Relaxed structures: Ni(111) on CaO(001) (rock salt structure)

The metal film is strained to fit the substrate, and the learned potential PET-MAD placed it. DFT then relaxed the substrate's upper half and the film's two nearest planes, with the rest of the film rigid.

The substrate's slab alone (28 Ca and 28 O atoms), relaxed in r2SCAN+rVV10:
56
Lattice="3.3798 6.7596 0 -10.1394 3.3798 0 0 0 26.743" pbc="T T F"
O 0 -0.001 5.522
Ca -5.07 1.689 5.5
Ca -1.69 1.689 5.5
O -6.76 3.379 5.522
O -3.38 3.379 5.522
O 0 3.379 5.522
Ca -8.45 5.069 5.5
Ca -5.07 5.069 5.5
Ca -1.69 5.069 5.5
Ca 1.69 5.069 5.5
O -6.76 6.759 5.522
O -3.38 6.759 5.522
O 0 6.759 5.522
Ca -5.07 8.449 5.5
Ca 0 0 7.859
O -5.07 1.69 7.859
O -1.69 1.69 7.859
Ca -6.76 3.38 7.859
Ca -3.38 3.38 7.859
Ca 0 3.38 7.859
O -8.449 5.07 7.859
O -5.07 5.07 7.859
O -1.69 5.07 7.859
O 1.69 5.07 7.859
Ca -6.76 6.76 7.859
Ca -3.38 6.76 7.859
Ca 0 6.76 7.859
O -5.07 8.45 7.859
O 0 0 10.268
Ca -5.07 1.69 10.256
Ca -1.69 1.69 10.256
O -6.76 3.38 10.268
O -3.38 3.38 10.268
O 0 3.38 10.268
Ca -8.449 5.07 10.256
Ca -5.07 5.07 10.256
Ca -1.69 5.07 10.256
Ca 1.69 5.07 10.256
O -6.76 6.759 10.268
O -3.38 6.759 10.268
O 0 6.759 10.268
Ca -5.07 8.449 10.256
Ca 0 0 12.62
O -5.07 1.69 12.596
O -1.69 1.69 12.596
Ca -6.76 3.38 12.62
Ca -3.38 3.38 12.62
Ca 0 3.38 12.62
O -8.45 5.069 12.596
O -5.07 5.069 12.596
O -1.69 5.069 12.596
O 1.69 5.069 12.596
Ca -6.76 6.759 12.62
Ca -3.38 6.759 12.62
Ca 0 6.759 12.62
O -5.07 8.449 12.596

The strained film alone (60 Ni atoms), relaxed in r2SCAN+rVV10:
60
Lattice="3.3798 6.7596 0 -10.1394 3.3798 0 0 0 26.743" pbc="T T F"
Ni -0.947 0.564 14.938
Ni -4.778 2.366 14.938
Ni -2.299 2.592 14.938
Ni 0.179 2.817 14.938
Ni -8.608 4.169 14.938
Ni -6.13 4.394 14.938
Ni -3.651 4.619 14.938
Ni -1.173 4.845 14.938
Ni 1.306 5.07 14.938
Ni -7.482 6.422 14.938
Ni -5.003 6.647 14.938
Ni -2.525 6.873 14.938
Ni -0.046 7.098 14.938
Ni -6.355 8.675 14.938
Ni -3.877 8.9 14.938
Ni -3.475 1.772 16.906
Ni -0.996 1.997 16.906
Ni -9.784 3.349 16.906
Ni -7.305 3.574 16.906
Ni -4.827 3.8 16.906
Ni -2.348 4.025 16.906
Ni 0.13 4.25 16.906
Ni -8.657 5.602 16.906
Ni -6.179 5.827 16.906
Ni -3.7 6.053 16.906
Ni -1.222 6.278 16.906
Ni 1.257 6.503 16.906
Ni -7.531 7.855 16.906
Ni -5.052 8.081 16.906
Ni -2.574 8.306 16.906
Ni -2.174 1.178 18.882
Ni 0.304 1.403 18.882
Ni -6.005 2.98 18.882
Ni -3.526 3.205 18.882
Ni -1.048 3.431 18.882
Ni 1.431 3.656 18.882
Ni -7.357 5.008 18.882
Ni -4.878 5.233 18.882
Ni -2.4 5.459 18.882
Ni 0.079 5.684 18.882
Ni 2.557 5.909 18.882
Ni -6.23 7.261 18.882
Ni -3.752 7.486 18.882
Ni -1.273 7.712 18.882
Ni -5.104 9.514 18.882
Ni -0.898 0.577 20.884
Ni -4.728 2.379 20.884
Ni -2.249 2.605 20.884
Ni 0.229 2.83 20.884
Ni -8.558 4.182 20.884
Ni -6.08 4.407 20.884
Ni -3.601 4.632 20.884
Ni -1.123 4.858 20.884
Ni 1.356 5.083 20.884
Ni -7.432 6.435 20.884
Ni -4.953 6.66 20.884
Ni -2.475 6.886 20.884
Ni 0.004 7.111 20.884
Ni -6.305 8.688 20.884
Ni -3.827 8.914 20.884
